Relaxed structures: P63/mmc La(0001) on P63/mmc Mo2GaC(0001)

9 cells of La(0001) on 13 of Mo2GaC(0001), with [2-1-10] along [7-5-20]; the film is strained by −2.4% and −2.4% in the plane and +3.3% along its normal. The learned potential PET-MAD placed the film on the substrate, for up to three pairs of terminations. DFT then relaxed up to 6 Å on each side of the interface, with the rest of the substrate held and the rest of the film rigid, and the same atoms of each slab alone.

The strained slab of P63/mmc La(0001) alone (La36), relaxed in r2SCAN+rVV10:
36
Lattice="-3.0461 10.5521 0 -7.6153 -7.9141 0 0 0 22.4" pbc="T T F"
La -7.629 -4.285 6.525
La -6.104 1.868 6.522
La -4.583 8.023 6.519
La -4.845 -1.453 6.556
La -8.329 -0.865 6.569
La -2.233 0.892 6.567
La -9.414 2.944 6.564
La -3.322 4.704 6.558
La -6.809 5.29 6.569
La -5.431 -3.61 9.285
La -10.003 0.788 9.284
La -3.909 2.545 9.281
La -7.878 -6.199 9.529
La -8.938 -2.776 9.538
La -2.844 -1.019 9.531
La -6.354 -0.047 9.529
La -7.41 3.376 9.54
La -4.833 6.111 9.528
La -7.517 -4.715 12.691
La -4.978 -2.077 12.691
La -8.532 -1.198 12.691
La -2.44 0.561 12.691
La -5.994 1.44 12.691
La -9.547 2.32 12.691
La -3.455 4.078 12.691
La -7.009 4.958 12.691
La -4.471 7.596 12.691
La -5.489 -4.142 15.571
La -2.951 -1.504 15.571
La -6.504 -0.624 15.571
La -0.412 1.134 15.571
La -3.966 2.014 15.571
La -7.52 2.893 15.571
La -1.428 4.652 15.571
La -4.981 5.531 15.571
La -2.443 8.169 15.571

The interface (C26Ga26La36Mo52), relaxed in r2SCAN+rVV10:
140
Lattice="-3.0461 10.5521 0 -7.6153 -7.9141 0 0 0 35.84" pbc="T T F"
Mo -7.612 -6.152 6.79
Mo -6.089 -3.514 6.79
Mo -7.612 -0.876 6.79
Mo -4.566 -0.876 6.79
Mo -1.52 -0.876 6.79
Mo -9.136 1.762 6.79
Mo -6.089 1.762 6.79
Mo -3.043 1.762 6.79
Mo -7.612 4.4 6.79
Mo -4.566 4.4 6.79
Mo -1.52 4.4 6.79
Mo -6.089 7.038 6.79
Mo -3.043 7.038 6.79
C -7.615 -7.91 7.883
C -6.092 -5.272 7.883
C -7.615 -2.634 7.883
C -4.569 -2.634 7.883
C -9.138 0.004 7.883
C -6.092 0.004 7.883
C -3.045 0.004 7.883
C -7.615 2.642 7.883
C -4.569 2.642 7.883
C -1.522 2.642 7.883
C -6.091 5.28 7.883
C -3.045 5.28 7.883
C -4.569 7.918 7.883
Mo -7.613 -4.395 9.12
Mo -4.567 -4.395 9.12
Mo -9.136 -1.757 9.12
Mo -6.09 -1.757 9.12
Mo -3.044 -1.757 9.12
Mo -7.613 0.881 9.12
Mo -4.567 0.881 9.12
Mo -1.521 0.881 9.12
Mo -9.136 3.519 9.12
Mo -6.09 3.519 9.12
Mo -3.044 3.519 9.12
Mo -4.567 6.157 9.12
Mo -3.044 8.795 9.12
Ga -7.615 -6.155 11.202
Ga -6.092 -3.517 11.202
Ga -7.615 -0.879 11.202
Ga -4.569 -0.879 11.202
Ga -1.523 -0.879 11.202
Ga -9.138 1.759 11.202
Ga -6.092 1.759 11.202
Ga -3.046 1.759 11.202
Ga -7.615 4.397 11.202
Ga -4.569 4.397 11.202
Ga -1.523 4.397 11.202
Ga -6.092 7.035 11.202
Ga -3.046 7.035 11.202
Mo -7.612 -4.395 13.265
Mo -4.563 -4.384 13.275
Mo -3.067 -1.773 13.292
Mo -9.133 -1.735 13.287
Mo -6.097 -1.733 13.301
Mo -7.592 0.89 13.306
Mo -4.559 0.863 13.328
Mo -1.531 0.884 13.278
Mo -9.14 3.508 13.261
Mo -6.068 3.51 13.304
Mo -3.063 3.505 13.299
Mo -4.566 6.141 13.268
Mo -3.034 8.786 13.277
C -6.11 -5.265 14.422
C -1.516 2.614 14.444
C -10.64 2.652 14.429
C -4.568 7.884 14.446
C -4.594 -2.656 14.474
C -7.591 -2.633 14.459
C -9.141 0.041 14.481
C -6.076 0.005 14.509
C -3.059 0.012 14.492
C -7.629 2.618 14.475
C -4.527 2.633 14.511
C -6.073 5.288 14.47
C -3.062 5.275 14.463
Mo -1.522 -0.882 15.514
Mo -7.622 4.393 15.519
Mo -1.506 4.395 15.522
Mo -7.601 -6.152 15.638
Mo -6.073 -3.538 15.642
Mo -7.63 -0.864 15.63
Mo -6.067 1.781 15.649
Mo -6.078 7.036 15.628
Mo -3.039 7.027 15.616
Mo -4.571 -0.926 15.687
Mo -9.179 1.755 15.665
Mo -3.013 1.782 15.693
Mo -4.573 4.412 15.673
Ga -5.851 -5.455 17.693
Ga -8.865 -2.145 17.735
Ga -0.476 0.017 17.705
Ga -1.28 3.004 17.732
Ga -6.535 3.554 17.745
Ga -4.524 -3.211 17.841
Ga -2.764 -1.307 17.801
Ga -4.631 0.634 17.848
Ga -7.402 1.019 17.808
Ga -4.52 6.355 17.781
Ga -6.337 -1.442 17.87
Ga -9.921 0.293 17.905
Ga -3.944 3.09 17.897
La -9.023 2.827 19.784
La -6.971 -3.762 19.938
La -2.313 1.244 19.953
La -6.559 5.593 20.134
La -2.953 4.835 20.19
La -4.513 -1.412 20.507
La -8.211 -0.557 20.506
La -5.645 2.166 20.503
La -4.138 8.411 20.454
La -7.575 -6.025 23.316
La -9.566 1.152 23.327
La -4.516 6.314 23.311
La -4.993 -3.384 23.438
La -8.557 -2.47 23.36
La -2.495 -0.601 23.377
La -6.026 0.155 23.399
La -3.43 2.863 23.409
La -7.091 3.713 23.419
La -7.072 -3.889 26.386
La -4.533 -1.251 26.386
La -8.087 -0.371 26.386
La -1.995 1.387 26.386
La -5.549 2.267 26.386
La -9.103 3.146 26.386
La -3.01 4.905 26.386
La -6.564 5.784 26.386
La -4.026 8.422 26.386
La -5.561 -5.358 29.266
La -3.023 -2.72 29.266
La -6.577 -1.841 29.266
La -0.485 -0.082 29.266
La -4.038 0.797 29.266
La -7.592 1.677 29.266
La -1.5 3.435 29.266
La -5.054 4.315 29.266
La -2.515 6.953 29.266
